Relaxed structures: CdSe0.8125Te0.1875/CdSe on CdSe(110)

Each layer is strained to the substrate's lattice, and an alloy is one quasirandom cell.

Bulk CdSe0.8125Te0.1875, strained in its (110) plane (CdSe0.8125Te0.1875), relaxed in r2SCAN+rVV10:
{"group": "Pmm2", "cell": {"a": 8.648, "b": 8.873, "c": 12.23}, "sites": [["Cd", "2e", 0.2498, 0, 0.9839], ["Cd", "2e", 0.2602, 0, 0.492], ["Cd", "2f", 0.2507, 0.5, 0.0011], ["Cd", "2f", 0.2509, 0.5, 0.5031], ["Cd", "2g", 0, 0.2605, 0.2554], ["Cd", "2g", 0, 0.2614, 0.7534], ["Cd", "2h", 0.5, 0.2509, 0.7459], ["Cd", "2h", 0.5, 0.2616, 0.2534], ["Se", "1b", 0, 0.5, 0.1261], ["Se", "1b", 0, 0.5, 0.6257], ["Se", "1c", 0.5, 0, 0.6266], ["Se", "1d", 0.5, 0.5, 0.1256], ["Se", "1d", 0.5, 0.5, 0.627], ["Se", "4i", 0.2515, 0.2554, 0.379], ["Se", "4i", 0.2529, 0.2568, 0.874], ["Te", "1a", 0, 0, 0.127], ["Te", "1a", 0, 0, 0.6266], ["Te", "1c", 0.5, 0, 0.1268]]}

A superlattice of the two layers (64 Cd, 58 Se and 6 Te atoms), relaxed in r2SCAN:
128
Lattice="8.6479 0 0 0 12.23 0 0 0 35.0421" pbc="T T T"
Se 2.162 4.569 1.1
Se 6.486 4.578 1.054
Cd 0.004 6.09 1.099
Cd 4.32 6.09 1.099
Se 2.162 10.693 1.065
Se 6.486 10.692 1.097
Cd 0.004 12.218 1.121
Cd 4.32 12.218 1.121
Cd 6.486 3.031 3.194
Cd 2.162 9.141 3.195
Cd 6.486 9.109 3.218
Se 0.026 1.557 3.265
Se 4.298 1.557 3.265
Cd 2.162 3.125 3.317
Se 0.015 7.601 3.271
Se 4.309 7.601 3.271
Cd 4.327 0.202 5.534
Cd 8.645 0.202 5.534
Se 2.162 4.581 5.542
Te 6.486 4.572 5.522
Cd 0.084 6.22 5.537
Cd 4.24 6.22 5.537
Te 2.162 10.687 5.521
Te 6.486 10.683 5.528
Se 0.024 1.548 7.81
Se 4.3 1.548 7.81
Cd 6.486 3.025 7.846
Cd 2.162 3.114 7.761
Se 0.013 7.605 7.8
Se 4.311 7.605 7.8
Cd 2.162 9.141 7.846
Cd 6.486 9.118 7.841
Se 2.162 4.572 9.968
Se 6.486 4.584 9.968
Cd 0.007 6.086 9.968
Cd 4.317 6.086 9.968
Se 2.162 10.699 9.968
Se 6.486 10.695 9.969
Cd 0.007 12.223 9.968
Cd 4.317 12.223 9.968
Se 0.025 1.549 12.124
Se 4.299 1.549 12.124
Cd 6.486 3.026 12.09
Se 0.013 7.605 12.137
Se 4.311 7.605 12.137
Cd 2.162 9.141 12.089
Cd 6.486 9.118 12.097
Cd 2.162 3.116 12.176
Cd 4.326 0.203 14.4
Cd 8.646 0.203 14.4
Se 2.162 4.58 14.396
Te 6.486 4.572 14.414
Cd 0.085 6.218 14.399
Cd 4.239 6.218 14.399
Te 2.162 10.687 14.413
Te 6.486 10.686 14.408
Cd 2.162 3.131 16.627
Se 0.026 1.56 16.668
Se 4.298 1.56 16.668
Cd 6.486 3.036 16.746
Se 0.016 7.605 16.661
Se 4.308 7.605 16.661
Cd 2.162 9.147 16.743
Cd 6.486 9.114 16.717
Se 2.162 4.579 18.837
Cd 0.003 6.102 18.839
Cd 4.321 6.102 18.839
Se 6.486 10.695 18.839
Cd 0.003 12.227 18.815
Cd 4.321 12.227 18.815
Se 6.486 4.584 18.883
Se 2.162 10.7 18.871
Se -0.001 1.512 20.991
Se 4.325 1.512 20.991
Cd 2.162 3.041 20.994
Cd 6.486 3.041 21.024
Se 4.326 7.637 20.999
Se 8.646 7.637 20.999
Cd 2.162 9.162 21.021
Cd 6.486 9.17 21.006
Se 2.162 4.575 23.155
Se 6.486 4.58 23.174
Cd 0 6.107 23.162
Cd 4.323 6.107 23.162
Se 2.162 10.696 23.175
Se 6.486 10.696 23.168
Cd 0 12.223 23.162
Cd 4.323 12.223 23.162
Se 0.001 1.522 25.325
Se 4.323 1.522 25.325
Cd 6.486 3.049 25.331
Cd 2.162 3.052 25.323
Se 0 7.635 25.325
Se 4.324 7.635 25.325
Cd 2.162 9.164 25.331
Cd 6.486 9.164 25.328
Se 2.162 4.578 27.489
Se 6.486 4.58 27.489
Cd 0 6.107 27.489
Cd 4.324 6.107 27.489
Se 2.162 10.695 27.489
Se 6.486 10.694 27.489
Cd 0 12.224 27.488
Cd 4.324 12.224 27.488
Cd 6.486 3.048 29.647
Cd 2.162 9.162 29.647
Cd 6.486 9.163 29.65
Se 0.001 1.52 29.653
Se 4.323 1.52 29.653
Cd 2.162 3.051 29.654
Se 0 7.633 29.653
Se 4.324 7.633 29.653
Se 2.162 4.574 31.823
Se 6.486 4.579 31.804
Cd 0 6.108 31.82
Cd 4.324 6.108 31.82
Se 2.162 10.694 31.804
Se 6.486 10.693 31.811
Cd 0 12.222 31.817
Cd 4.324 12.222 31.817
Se 4.325 1.508 33.99
Se 8.646 1.508 33.99
Cd 2.162 3.034 33.98
Cd 6.486 3.037 33.952
Se 4.326 7.633 33.986
Se 8.646 7.633 33.986
Cd 2.162 9.156 33.955
Cd 6.486 9.165 33.972
